Relaxed structures from a DFT study of gaseous GaMeI; name: iodo(methyl)gallium

They can include metastable forms and fragments. An ion may have rearranged or come apart. Learned potentials proposed many of the starting structures.

The neutral form of GaMeI (1 C, 1 Ga, 3 H and 1 I atoms, doublet), relaxed in ωB97X-D3(BJ):
6
pbc="F F F"
Ga 0.671 0.107 1.203
C -0.122 0.487 -0.586
H -1.2 0.314 -0.519
H 0.304 -0.224 -1.299
H 0.073 1.507 -0.915
I 0.274 -2.191 2.116

The cation of GaMeI (1 C, 1 Ga, 3 H and 1 I atoms, charge +1, singlet), relaxed in ωB97X-D3(BJ):
6
pbc="F F F"
Ga 0.155 -0.676 0.801
C -0.129 0.547 -0.641
H -1.203 0.675 -0.79
H 0.329 0.135 -1.542
H 0.332 1.503 -0.387
I 0.517 -2.185 2.56

The anion of GaMeI (1 C, 1 Ga, 3 H and 1 I atoms, charge -1, singlet), relaxed in ωB97X-D3(BJ):
6
pbc="F F F"
Ga 0.833 0.503 1.3
C -0.115 0.427 -0.54
H -1.176 0.18 -0.412
H 0.327 -0.36 -1.163
H -0.036 1.385 -1.071
I 0.167 -2.136 1.886
